Relaxed structures: R-3m B6O(01-12) on R-3c Cr2O3(01-12)

1 cell of B6O(01-12) on 1 of Cr2O3(01-12), with [01-1-1] along [2-1-10]; the film is strained by −0.2% and −3.6% in the plane and +1.0% along its normal. The learned potential PET-MAD placed the film on the substrate, for up to three pairs of terminations. DFT then relaxed up to 6 Å on each side of the interface, with the rest of the substrate held and the rest of the film rigid, and the same atoms of each slab alone.

The interface (60 B, 20 Cr and 40 O atoms), relaxed in r2SCAN+rVV10:
120
Lattice="4.943 0 0 0 5.364 0 0 0 50.4" pbc="T T F"
O 1.731 1.158 7.205
O 0.745 3.84 7.205
Cr 0.157 0.255 7.623
Cr 2.318 2.937 7.624
O 3.984 1.758 8.181
O 3.434 4.441 8.181
Cr 2.506 0.574 8.995
Cr 4.911 3.255 8.994
O 1.702 2.498 9.436
O 0.773 5.18 9.436
O 3.235 0.728 10.775
O 4.181 3.41 10.774
Cr 2.47 2.636 11.17
Cr 0.002 5.317 11.168
O 0.951 1.416 11.927
O 1.52 4.098 11.927
Cr 2.471 0.296 12.631
Cr 0 2.978 12.631
O 3.232 2.116 13.042
O 4.183 4.798 13.042
O 1.711 0.311 14.437
O 0.76 2.993 14.437
Cr 2.471 2.131 14.848
Cr 0 4.813 14.848
O 3.992 1.011 15.552
O 3.422 3.693 15.552
Cr 0 2.573 16.255
Cr 2.471 5.255 16.255
O 1.711 1.712 16.667
O 0.76 4.394 16.667
O 4.183 2.588 18.061
O 3.232 5.27 18.061
Cr 2.471 1.727 18.473
Cr 0 4.409 18.473
O 0.957 0.6 19.174
O 1.525 3.293 19.157
Cr 0.012 2.165 19.867
Cr 2.476 4.849 19.88
O 3.227 1.302 20.297
O 4.199 3.991 20.285
O 0.799 2.209 21.613
O 1.72 4.85 21.699
Cr 0.021 3.98 22.046
Cr 2.429 1.312 22.078
O 3.438 2.927 22.643
O 3.949 0.177 22.717
Cr 4.747 1.741 23.506
Cr 2.545 4.417 23.485
O 1.392 0.588 23.975
O 1.037 3.307 24.111
B 3.314 1.904 25.084
B 1.813 1.069 25.277
B 1.724 2.769 25.291
O 3.689 4.581 25.407
B 3.259 0.46 26.043
B 3.244 3.349 26.037
B 0.847 1.889 26.512
B 4.164 1.907 26.556
B 1.758 0.473 26.965
B 1.755 3.316 26.977
O 1.127 4.579 27.428
B 3.275 0.992 27.764
B 3.272 2.8 27.767
B 1.793 1.893 28.005
B 0.495 4.576 28.774
B 3.953 0.103 29.02
B 3.953 3.684 29.023
O 1.135 1.892 29.339
B 0.52 0.624 29.808
B 0.523 3.162 29.808
B 3.071 4.575 30.249
B 1.444 4.575 30.28
B 3.994 0.622 30.718
B 3.994 3.164 30.722
O 3.382 1.893 31.183
B 0.56 0.105 31.515
B 0.557 3.681 31.512
B 4.023 4.576 31.758
B 2.727 1.893 32.513
B 1.248 1 32.758
B 1.247 2.785 32.756
O 3.367 4.575 33.088
B 2.756 0.48 33.551
B 2.753 3.306 33.55
B 0.36 1.893 33.991
B 3.676 1.893 34.022
B 1.284 0.482 34.465
B 1.284 3.304 34.461
O 0.672 4.575 34.925
B 2.789 0.999 35.255
B 2.793 2.787 35.258
B 1.312 1.894 35.501
B 0.017 4.575 36.256
B 3.48 0.103 36.499
B 3.481 3.682 36.501
O 0.657 1.893 36.831
B 0.042 0.624 37.293
B 0.046 3.162 37.293
B 2.593 4.575 37.734
B 0.966 4.575 37.765
B 3.516 0.622 38.203
B 3.517 3.164 38.208
O 2.891 1.893 38.656
B 0.085 0.111 39
B 0.083 3.677 39
B 3.545 4.577 39.227
B 2.239 1.894 39.993
B 0.763 1.014 40.238
B 0.763 2.774 40.236
O 2.869 4.576 40.536
B 2.263 0.456 41.013
B 2.26 3.333 41.009
B 3.203 1.896 41.495
B 4.803 1.895 41.465
B 0.709 0.406 41.953
B 0.71 3.382 41.953
O 0.076 4.577 42.303
B 2.203 1.084 42.617
B 2.202 2.707 42.613
B 0.836 1.896 42.886

The strained slab of R-3m B6O(01-12) alone (60 B and 10 O atoms), relaxed in r2SCAN+rVV10:
70
Lattice="4.943 0 0 0 5.364 0 0 0 32" pbc="T T F"
B 3.453 1.857 7.137
B 2.105 1.057 7.388
B 2.105 2.657 7.388
O 4.194 4.539 7.668
B 3.585 0.37 8.048
B 3.585 3.343 8.048
B 1.102 1.857 8.519
B 4.45 1.857 8.547
B 2.035 0.42 8.984
B 2.035 3.294 8.984
O 1.424 4.539 9.457
B 3.539 0.976 9.76
B 3.539 2.738 9.761
B 2.059 1.857 10.01
B 0.757 4.539 10.774
B 4.214 0.066 11.01
B 4.215 3.647 11.011
O 1.395 1.857 11.337
B 0.778 0.588 11.802
B 0.781 3.126 11.802
B 3.329 4.539 12.243
B 1.702 4.539 12.274
B 4.252 0.586 12.712
B 4.252 3.128 12.716
O 3.64 1.857 13.177
B 0.818 0.069 13.509
B 0.815 3.645 13.506
B 4.28 4.54 13.752
B 2.985 1.857 14.507
B 1.506 0.964 14.753
B 1.505 2.749 14.75
O 3.625 4.539 15.082
B 3.014 0.444 15.545
B 3.01 3.27 15.545
B 0.618 1.857 15.986
B 3.934 1.857 16.017
B 1.542 0.447 16.459
B 1.541 3.268 16.455
O 0.929 4.539 16.919
B 3.047 0.963 17.249
B 3.051 2.751 17.252
B 1.57 1.858 17.495
B 0.275 4.539 18.25
B 3.737 0.067 18.493
B 3.739 3.646 18.495
O 0.915 1.857 18.825
B 0.3 0.588 19.287
B 0.303 3.126 19.288
B 2.851 4.539 19.728
B 1.224 4.539 19.759
B 3.774 0.586 20.197
B 3.774 3.128 20.202
O 3.149 1.857 20.65
B 0.343 0.075 20.994
B 0.341 3.641 20.994
B 3.803 4.541 21.222
B 2.496 1.858 21.987
B 1.02 0.978 22.233
B 1.021 2.738 22.23
O 3.127 4.54 22.53
B 2.521 0.42 23.007
B 2.518 3.297 23.004
B 0.118 1.859 23.459
B 3.46 1.86 23.489
B 0.967 0.37 23.947
B 0.968 3.346 23.948
O 0.333 4.541 24.297
B 2.461 1.048 24.611
B 2.46 2.671 24.607
B 1.094 1.861 24.88
